Relaxed structures: R-3 MgPSe3(0001) on P3221 SiO2(10-10)

3 cells of MgPSe3(0001) on 4 of SiO2(10-10), with [1-100] along [0001]; the film is strained by +1.7% and −2.8% in the plane and +0.7% along its normal. The learned potential PET-MAD placed the film on the substrate, for up to three pairs of terminations. DFT then relaxed up to 6 Å on each side of the interface, with the rest of the substrate held and the rest of the film rigid, and the same atoms of each slab alone.

The interface (18 Mg, 120 O, 18 P, 54 Se and 60 Si atoms), relaxed in r2SCAN+rVV10:
270
Lattice="0 10.7655 0 -9.748 -5.3827 0 0 0 53.76" pbc="T T F"
O -5.275 -0.878 6.824
O -5.275 4.505 6.824
O -0.401 4.505 6.824
O -0.401 9.888 6.824
Si -4.905 -1.629 8.076
Si -4.905 3.753 8.076
Si -0.031 3.753 8.076
Si -0.031 9.136 8.076
O -5.613 -2.964 8.618
O -5.613 2.419 8.618
O -0.739 2.419 8.618
O -0.739 7.802 8.618
O -8.673 -1.187 9.172
O -3.799 -1.187 9.172
O -8.673 4.196 9.172
O -3.799 4.196 9.172
O -7.62 -4.205 9.762
O -7.62 1.178 9.762
O -2.746 1.178 9.762
O -2.746 6.56 9.762
Si -6.153 1.794 10.007
Si -1.279 1.794 10.007
Si -6.153 7.177 10.007
Si -1.279 7.177 10.007
Si -8.588 -0.003 10.283
Si -3.714 -0.002 10.283
Si -8.588 5.38 10.283
Si -3.714 5.38 10.283
O -5.193 0.599 10.514
O -0.319 0.599 10.514
O -5.193 5.982 10.514
O -0.319 5.982 10.514
O -6.186 -2.411 11.11
O -6.186 2.972 11.11
O -1.312 2.972 11.11
O -1.312 8.355 11.11
O -8.052 -0.623 11.667
O -3.178 -0.623 11.667
O -8.052 4.76 11.667
O -3.178 4.76 11.667
Si -7.129 -1.804 12.27
Si -7.129 3.578 12.27
Si -2.255 3.579 12.27
Si -2.255 8.961 12.27
O -8.072 -2.987 12.834
O -8.072 2.396 12.834
O -3.198 2.396 12.834
O -3.198 7.778 12.834
O -6.204 -1.19 13.435
O -6.204 4.193 13.435
O -1.33 4.193 13.435
O -1.33 9.575 13.435
O -5.219 1.19 14.003
O -0.345 1.19 14.003
O -5.219 6.573 14.003
O -0.345 6.573 14.003
Si -8.616 -3.588 14.229
Si -8.616 1.794 14.229
Si -3.742 1.794 14.229
Si -3.742 7.177 14.229
Si -6.179 0 14.529
Si -1.305 0 14.529
Si -6.179 5.383 14.529
Si -1.305 5.383 14.529
O -7.656 0.604 14.755
O -2.782 0.604 14.755
O -7.656 5.987 14.755
O -2.782 5.987 14.755
O -8.641 -2.398 15.323
O -8.641 2.984 15.323
O -3.767 2.984 15.323
O -3.767 8.367 15.323
O -5.636 -0.604 15.921
O -5.636 4.779 15.921
O -0.762 4.779 15.921
O -0.762 10.161 15.921
Si -9.575 -1.794 16.49
Si -4.701 -1.794 16.49
Si -9.575 3.589 16.49
Si -4.701 3.589 16.49
O -5.636 -2.984 17.058
O -5.636 2.398 17.058
O -0.762 2.398 17.058
O -0.762 7.781 17.058
O -8.641 -1.19 17.656
O -3.767 -1.19 17.656
O -8.641 4.193 17.656
O -3.767 4.193 17.656
O -7.656 -4.193 18.224
O -7.656 1.19 18.224
O -2.782 1.19 18.224
O -2.782 6.573 18.224
Si -6.179 1.794 18.45
Si -1.305 1.794 18.45
Si -6.179 7.177 18.45
Si -1.305 7.177 18.45
Si -8.616 0 18.75
Si -3.742 0 18.75
Si -8.616 5.383 18.75
Si -3.742 5.383 18.75
O -5.219 0.604 18.976
O -0.345 0.604 18.976
O -5.219 5.987 18.976
O -0.345 5.987 18.976
O -6.204 -2.398 19.544
O -6.204 2.984 19.544
O -1.33 2.984 19.544
O -1.33 8.367 19.544
O -8.073 -0.604 20.142
O -3.199 -0.604 20.142
O -8.073 4.779 20.142
O -3.199 4.779 20.142
Si -7.138 -1.794 20.711
Si -7.138 3.588 20.711
Si -2.264 3.588 20.711
Si -2.264 8.971 20.711
O -8.073 -2.984 21.279
O -8.073 2.398 21.279
O -3.199 2.398 21.279
O -3.199 7.781 21.279
O -6.204 -1.19 21.877
O -6.204 4.193 21.877
O -1.33 4.193 21.877
O -1.33 9.575 21.877
O -5.219 1.19 22.445
O -0.345 1.19 22.445
O -5.219 6.573 22.445
O -0.345 6.573 22.445
Si -8.616 -3.588 22.671
Si -8.616 1.794 22.671
Si -3.742 1.794 22.671
Si -3.742 7.177 22.671
Si -6.184 0.003 22.974
Si -1.317 0.019 22.951
Si -6.164 5.374 22.985
Si -1.3 5.377 22.973
O -7.659 0.615 23.221
O -2.8 0.586 23.167
O -7.642 5.995 23.211
O -2.778 5.984 23.171
O -8.584 3.094 23.603
O -8.649 -2.383 23.74
O -3.783 2.934 23.86
O -3.869 8.291 23.862
O -0.753 10.214 24.343
O -5.657 -0.605 24.371
O -0.79 4.731 24.366
O -5.576 4.789 24.38
Si -9.622 3.552 24.722
Si -9.645 -1.896 24.914
O -0.88 7.683 24.941
Si -4.861 -1.863 24.992
Si -4.717 3.573 25.038
O -0.78 2.238 25.392
O -5.945 -2.978 25.505
O -5.706 2.407 25.566
O -8.721 3.813 26.001
O -8.719 -1.373 26.134
O -2.835 6.463 26.124
O -4.04 -1.322 26.288
Si -1.383 7.107 26.337
O -3.939 4.173 26.37
O -2.714 0.984 26.519
O -7.534 0.86 26.666
O -7.505 5.901 26.721
Si -1.251 1.659 26.861
Si -6.382 7.025 26.859
Si -6.249 1.79 26.964
O -0.374 6.053 26.991
Si -8.726 -0.108 27.116
Si -3.746 -0.017 27.213
O -0.337 0.327 27.205
Si -8.706 4.918 27.176
Si -3.697 5.579 27.163
O -1.53 8.385 27.341
O -5.107 0.782 27.543
O -5.085 6.318 27.485
O -7.002 -2.616 27.89
O -1.209 2.771 27.967
O -6.61 3.007 27.981
Se -8.316 3.262 28.814
P -1.514 8.345 28.965
Se -2.886 -0.641 29.305
Se -2.604 6.174 29.251
P -7.459 -2.517 29.415
Se -8.655 -0.602 29.386
Se -2.767 2.778 29.705
Se -8.802 -4.158 29.915
Se -5.488 -2.385 30.344
Se -5.613 4.87 30.304
Se -6.025 1.214 30.508
P -4.718 2.961 30.881
Mg -1.597 4.621 31.321
Mg -1.453 1.381 31.594
Mg -7.763 4.941 31.732
P -1.638 8.382 31.838
Mg -5 -0.546 32.264
Mg -4.948 6.576 32.258
P -8.019 -2.212 32.492
Mg -7.729 1.34 32.473
Se -0.518 6.583 32.616
Se -0.408 10.055 32.713
P -4.604 3.054 33.07
Se -0.422 3.139 33.19
Se -3.38 8.413 33.287
Se -3.421 4.837 33.496
Se -7.183 6.711 33.534
Se -3.511 1.212 33.559
Se -6.692 3.278 33.79
Se -7.044 -0.663 33.858
Se -8.915 -4.077 36.89
Se -5.654 -2.302 36.89
Se -8.971 -0.491 36.889
Se -2.473 -0.491 36.889
Se -5.665 1.306 36.89
Se -8.903 3.081 36.89
Se -2.405 3.081 36.89
Se -5.722 4.892 36.889
Se -2.416 6.689 36.89
P -4.588 -0.495 37.5
P -7.838 4.888 37.5
P -1.339 4.888 37.5
Mg -7.836 -2.289 38.601
Mg -7.836 1.296 38.615
Mg -1.337 1.296 38.615
Mg -4.586 3.094 38.601
Mg -4.587 6.679 38.615
Mg -1.337 8.476 38.601
P -4.583 -0.495 39.718
P -7.832 4.888 39.718
P -1.333 4.888 39.718
Se -6.7 -0.502 40.326
Se -3.515 1.313 40.329
Se -6.76 3.084 40.327
Se -0.261 3.084 40.327
Se -3.45 4.88 40.326
Se -6.764 6.696 40.329
Se -0.265 6.696 40.329
Se -3.511 8.466 40.327
Se -0.201 10.263 40.326
Se -8.889 -4.064 43.619
Se -5.583 -2.271 43.626
Se -8.819 -0.499 43.622
Se -2.32 -0.499 43.622
Se -5.639 1.318 43.619
Se -8.832 3.112 43.626
Se -2.333 3.112 43.626
Se -5.57 4.884 43.622
Se -2.39 6.701 43.619
P -7.754 1.31 44.235
P -1.255 1.31 44.235
P -4.504 6.692 44.235
Mg -7.748 -2.282 45.343
Mg -4.5 -0.481 45.33
Mg -4.499 3.101 45.343
Mg -7.749 4.901 45.33
Mg -1.25 4.901 45.33
Mg -1.249 8.484 45.343
P -7.743 1.305 46.45
P -1.245 1.305 46.45
P -4.494 6.687 46.45
Se -6.667 -0.497 47.059
Se -3.359 1.301 47.062
Se -6.672 3.113 47.054
Se -0.173 3.113 47.054
Se -3.417 4.885 47.059
Se -6.609 6.684 47.062
Se -0.11 6.684 47.062
Se -3.423 8.496 47.054
Se -0.168 10.268 47.059

The strained slab of R-3 MgPSe3(0001) alone (18 Mg, 18 P and 54 Se atoms), relaxed in r2SCAN+rVV10:
90
Lattice="0 10.7655 0 -9.748 -5.3827 0 0 0 30.24" pbc="T T F"
Se -8.968 -4.119 6.671
Se -5.784 -2.31 6.666
Se -8.971 -0.506 6.668
Se -2.472 -0.506 6.668
Se -5.718 1.263 6.671
Se -9.032 3.072 6.666
Se -2.534 3.072 6.666
Se -5.721 4.876 6.669
Se -2.469 6.646 6.672
P -7.899 -2.311 7.276
P -4.649 3.071 7.277
P -1.399 8.454 7.276
Mg -4.641 -0.52 8.394
Mg -7.891 1.282 8.388
Mg -1.393 1.282 8.389
Mg -7.891 4.862 8.394
Mg -1.392 4.862 8.394
Mg -4.642 6.665 8.389
P -7.882 -2.311 9.493
P -4.632 3.071 9.493
P -1.383 8.454 9.493
Se -6.818 -0.503 10.107
Se -3.556 1.269 10.103
Se -6.747 3.067 10.108
Se -0.248 3.067 10.108
Se -3.568 4.88 10.108
Se -6.806 6.652 10.103
Se -0.307 6.652 10.103
Se -3.497 8.45 10.109
Se -0.319 10.262 10.108
Se -8.877 -4.091 13.402
Se -5.617 -2.317 13.402
Se -8.934 -0.505 13.402
Se -2.435 -0.505 13.402
Se -5.628 1.292 13.402
Se -8.866 3.066 13.402
Se -2.367 3.066 13.402
Se -5.684 4.878 13.402
Se -2.378 6.674 13.402
P -4.551 -0.509 14.012
P -7.8 4.873 14.012
P -1.302 4.874 14.012
Mg -7.798 -2.304 15.113
Mg -7.799 1.282 15.128
Mg -1.3 1.282 15.128
Mg -4.549 3.079 15.113
Mg -4.549 6.664 15.128
Mg -1.299 8.462 15.113
P -4.545 -0.509 16.231
P -7.795 4.874 16.231
P -1.296 4.874 16.231
Se -6.662 -0.517 16.838
Se -3.477 1.298 16.841
Se -6.722 3.069 16.839
Se -0.224 3.069 16.839
Se -3.413 4.866 16.838
Se -6.726 6.681 16.841
Se -0.228 6.681 16.841
Se -3.473 8.452 16.839
Se -0.163 10.249 16.838
Se -8.851 -4.079 20.131
Se -5.545 -2.285 20.138
Se -8.781 -0.513 20.134
Se -2.283 -0.513 20.134
Se -5.602 1.304 20.131
Se -8.794 3.097 20.138
Se -2.296 3.097 20.138
Se -5.532 4.869 20.134
Se -2.353 6.687 20.131
P -7.716 1.295 20.747
P -1.218 1.295 20.747
P -4.467 6.678 20.747
Mg -4.462 -0.496 21.842
Mg -7.711 4.887 21.842
Mg -1.213 4.887 21.842
Mg -7.71 -2.296 21.855
Mg -4.461 3.087 21.855
Mg -1.212 8.469 21.855
P -7.706 1.29 22.963
P -1.207 1.29 22.963
P -4.456 6.673 22.963
Se -6.629 -0.512 23.572
Se -3.322 1.287 23.574
Se -6.634 3.099 23.567
Se -0.136 3.099 23.567
Se -3.38 4.871 23.572
Se -6.571 6.669 23.574
Se -0.072 6.669 23.574
Se -3.385 8.481 23.567
Se -0.13 10.254 23.572

The interface (18 Mg, 120 O, 18 P, 54 Se and 60 Si atoms), relaxed in r2SCAN+rVV10:
270
Lattice="0 10.7655 0 -9.748 -5.3827 0 0 0 53.76" pbc="T T F"
O -8.764 -1.437 7.393
O -3.89 -1.437 7.393
O -8.764 3.945 7.393
O -3.89 3.945 7.393
O -6.995 0.761 7.631
O -2.122 0.761 7.631
O -6.995 6.143 7.631
O -2.122 6.143 7.631
Si -8.28 -0.218 8.182
Si -3.406 -0.218 8.182
Si -8.28 5.165 8.182
Si -3.406 5.165 8.182
Si -5.91 1.584 8.4
Si -1.036 1.584 8.4
Si -5.91 6.967 8.4
Si -1.036 6.967 8.4
O -9.342 -4.351 8.488
O -9.342 1.032 8.488
O -4.468 1.032 8.488
O -4.468 6.415 8.488
O -6.19 -2.581 9.344
O -6.19 2.802 9.344
O -1.316 2.802 9.344
O -1.316 8.185 9.344
O -7.778 -0.52 9.746
O -2.904 -0.52 9.746
O -7.778 4.863 9.746
O -2.904 4.863 9.746
Si -7.112 -1.796 10.441
Si -7.112 3.586 10.441
Si -2.238 3.586 10.441
Si -2.238 8.969 10.441
O -8.122 -2.913 11.016
O -8.122 2.47 11.016
O -3.248 2.47 11.016
O -3.248 7.852 11.016
O -6.176 -1.223 11.628
O -6.176 4.16 11.628
O -1.302 4.16 11.628
O -1.302 9.543 11.628
O -5.216 1.18 12.151
O -0.342 1.18 12.151
O -5.216 6.563 12.151
O -0.342 6.563 12.151
Si -8.619 -3.581 12.396
Si -8.619 1.802 12.396
Si -3.745 1.802 12.396
Si -3.745 7.185 12.396
Si -6.179 0 12.697
Si -1.305 0 12.697
Si -6.179 5.383 12.697
Si -1.305 5.383 12.697
O -7.656 0.604 12.923
O -2.782 0.604 12.923
O -7.656 5.987 12.923
O -2.782 5.987 12.923
O -8.641 -2.398 13.491
O -8.641 2.984 13.491
O -3.767 2.984 13.491
O -3.767 8.367 13.491
O -5.636 -0.604 14.089
O -5.636 4.779 14.089
O -0.762 4.779 14.089
O -0.762 10.161 14.089
Si -9.575 -1.794 14.657
Si -4.701 -1.794 14.657
Si -9.575 3.589 14.657
Si -4.701 3.589 14.657
O -5.636 -2.984 15.225
O -5.636 2.398 15.225
O -0.762 2.398 15.225
O -0.762 7.781 15.225
O -8.641 -1.19 15.823
O -3.767 -1.19 15.823
O -8.641 4.193 15.823
O -3.767 4.193 15.823
O -7.656 -4.193 16.392
O -7.656 1.19 16.392
O -2.782 1.19 16.392
O -2.782 6.573 16.392
Si -6.179 1.794 16.618
Si -1.305 1.794 16.618
Si -6.179 7.177 16.618
Si -1.305 7.177 16.618
Si -8.616 0 16.918
Si -3.742 0 16.918
Si -8.616 5.383 16.918
Si -3.742 5.383 16.918
O -5.219 0.604 17.144
O -0.345 0.604 17.144
O -5.219 5.987 17.144
O -0.345 5.987 17.144
O -6.204 -2.398 17.712
O -6.204 2.984 17.712
O -1.33 2.984 17.712
O -1.33 8.367 17.712
O -8.073 -0.604 18.31
O -3.199 -0.604 18.31
O -8.073 4.779 18.31
O -3.199 4.779 18.31
Si -7.138 -1.794 18.878
Si -7.138 3.588 18.878
Si -2.264 3.588 18.878
Si -2.264 8.971 18.878
O -8.073 -2.984 19.447
O -8.073 2.398 19.447
O -3.199 2.398 19.447
O -3.199 7.781 19.447
O -6.204 -1.19 20.044
O -6.204 4.193 20.044
O -1.33 4.193 20.044
O -1.33 9.575 20.044
O -5.219 1.19 20.613
O -0.345 1.19 20.613
O -5.219 6.573 20.613
O -0.345 6.573 20.613
Si -8.616 -3.588 20.839
Si -8.616 1.794 20.839
Si -3.742 1.794 20.839
Si -3.742 7.177 20.839
Si -6.179 0 21.139
Si -1.305 0 21.139
Si -6.179 5.383 21.139
Si -1.305 5.383 21.139
O -7.656 0.604 21.365
O -2.782 0.604 21.365
O -7.656 5.987 21.365
O -2.782 5.987 21.365
O -8.641 -2.398 21.933
O -8.641 2.984 21.933
O -3.767 2.984 21.933
O -3.767 8.367 21.933
O -5.655 -0.626 22.528
O -5.616 4.822 22.537
O -0.761 4.776 22.532
O -0.754 10.148 22.528
Si -9.547 -1.768 23.121
Si -4.722 -1.821 23.084
Si -9.566 3.586 23.128
Si -4.712 3.598 23.067
O -5.69 2.381 23.478
O -5.626 -3.065 23.59
O -0.696 2.453 23.794
O -0.778 7.86 23.838
O -3.808 -1.265 24.281
O -8.616 -1.091 24.263
O -3.779 4.146 24.266
O -8.589 4.174 24.26
O -2.759 1.088 24.652
O -7.719 1.344 24.836
O -7.619 6.499 24.757
Si -6.192 1.858 24.911
O -2.742 6.494 24.927
Si -6.148 7.105 24.985
Si -1.317 1.693 25.073
Si -1.313 7.187 25.207
Si -3.818 0.032 25.263
O -5.327 0.571 25.326
Si -8.575 0.091 25.378
Si -3.732 5.308 25.395
Si -8.587 5.359 25.366
O -0.355 0.485 25.541
O -5.195 5.957 25.596
O -0.296 6.042 25.72
O -6.13 3.212 25.821
O -6.212 -2.421 26.045
O -1.563 2.721 26.306
O -1.507 8.291 26.411
O -7.91 -0.564 26.711
O -3.319 -0.563 26.682
O -3.248 4.622 26.78
O -8.028 4.712 26.755
Si -7.533 -2.118 26.918
O -4.128 2.06 27.13
Si -2.955 3.046 27.065
O -8.553 -3.2 27.247
Si -6.921 3.618 27.151
Si -2.683 8.902 27.326
O -7.44 2.229 27.812
O -3.727 7.752 27.824
Se -6.006 4.174 29.235
Se -6.107 -2.995 29.384
Se -6.007 0.362 29.434
P -7.233 2.204 29.486
Se -2.597 2.439 29.458
P -3.839 7.649 29.524
Se -9.318 -4.883 29.562
Se -2.482 -1.224 29.566
Se -9.241 -1.142 29.617
Se -2.664 5.786 29.604
Se -9.453 2.326 29.663
P -0.471 2.388 30.151
Mg -3.949 0.604 31.096
Mg -7.145 6.004 31.13
Mg -7.091 -1.212 31.296
Mg -3.689 4.218 31.382
Mg -0.566 5.965 31.427
Mg -0.441 9.51 31.475
P -7.06 2.359 31.941
P -3.875 7.752 31.966
P -0.589 2.347 32.367
Se -4.963 2.364 32.713
Se -5.006 6.012 32.734
Se -4.871 -1.225 32.779
Se -7.977 4.164 32.846
Se -8.077 0.644 32.9
Se -1.769 0.571 32.874
Se -1.86 7.729 32.912
Se -8.226 -3.076 32.974
Se -1.611 4.149 33.071
Se -9.349 -4.809 36.192
Se -6.11 -3.035 36.192
Se -9.292 -1.223 36.192
Se -2.793 -1.224 36.192
Se -6.099 0.573 36.192
Se -9.36 2.348 36.192
Se -2.861 2.348 36.192
Se -6.043 4.159 36.192
Se -2.85 5.956 36.192
P -7.176 -1.227 36.803
P -3.927 4.155 36.803
P -0.677 9.538 36.803
Mg -3.928 0.563 37.918
Mg -7.178 2.361 37.903
Mg -0.68 2.361 37.903
Mg -7.178 5.946 37.918
Mg -0.679 5.946 37.918
Mg -3.929 7.744 37.903
P -7.182 -1.227 39.021
P -3.932 4.155 39.021
P -0.683 9.538 39.021
Se -8.254 -3.032 39.629
Se -5.065 -1.235 39.628
Se -8.25 0.58 39.631
Se -1.751 0.58 39.631
Se -5.005 2.351 39.629
Se -8.314 4.148 39.628
Se -1.815 4.148 39.628
Se -5.001 5.963 39.631
Se -1.755 7.734 39.629
Se -9.375 -4.797 42.922
Se -6.182 -3.003 42.928
Se -9.444 -1.232 42.924
Se -2.946 -1.232 42.924
Se -6.125 0.586 42.922
Se -9.431 2.379 42.928
Se -2.933 2.379 42.928
Se -6.195 4.151 42.924
Se -2.876 5.968 42.922
P -4.011 0.577 43.537
P -7.26 5.96 43.537
P -0.762 5.96 43.537
Mg -7.265 -1.214 44.632
Mg -7.266 2.368 44.645
Mg -0.767 2.368 44.645
Mg -4.016 4.168 44.632
Mg -4.017 7.751 44.645
Mg -0.766 9.551 44.632
P -4.021 0.572 45.753
P -7.271 5.955 45.753
P -0.772 5.955 45.753
Se -8.342 -3.002 46.357
Se -5.098 -1.23 46.362
Se -8.405 0.569 46.365
Se -1.907 0.569 46.365
Se -5.093 2.38 46.357
Se -8.347 4.153 46.362
Se -1.849 4.152 46.362
Se -5.156 5.951 46.365
Se -1.843 7.763 46.357
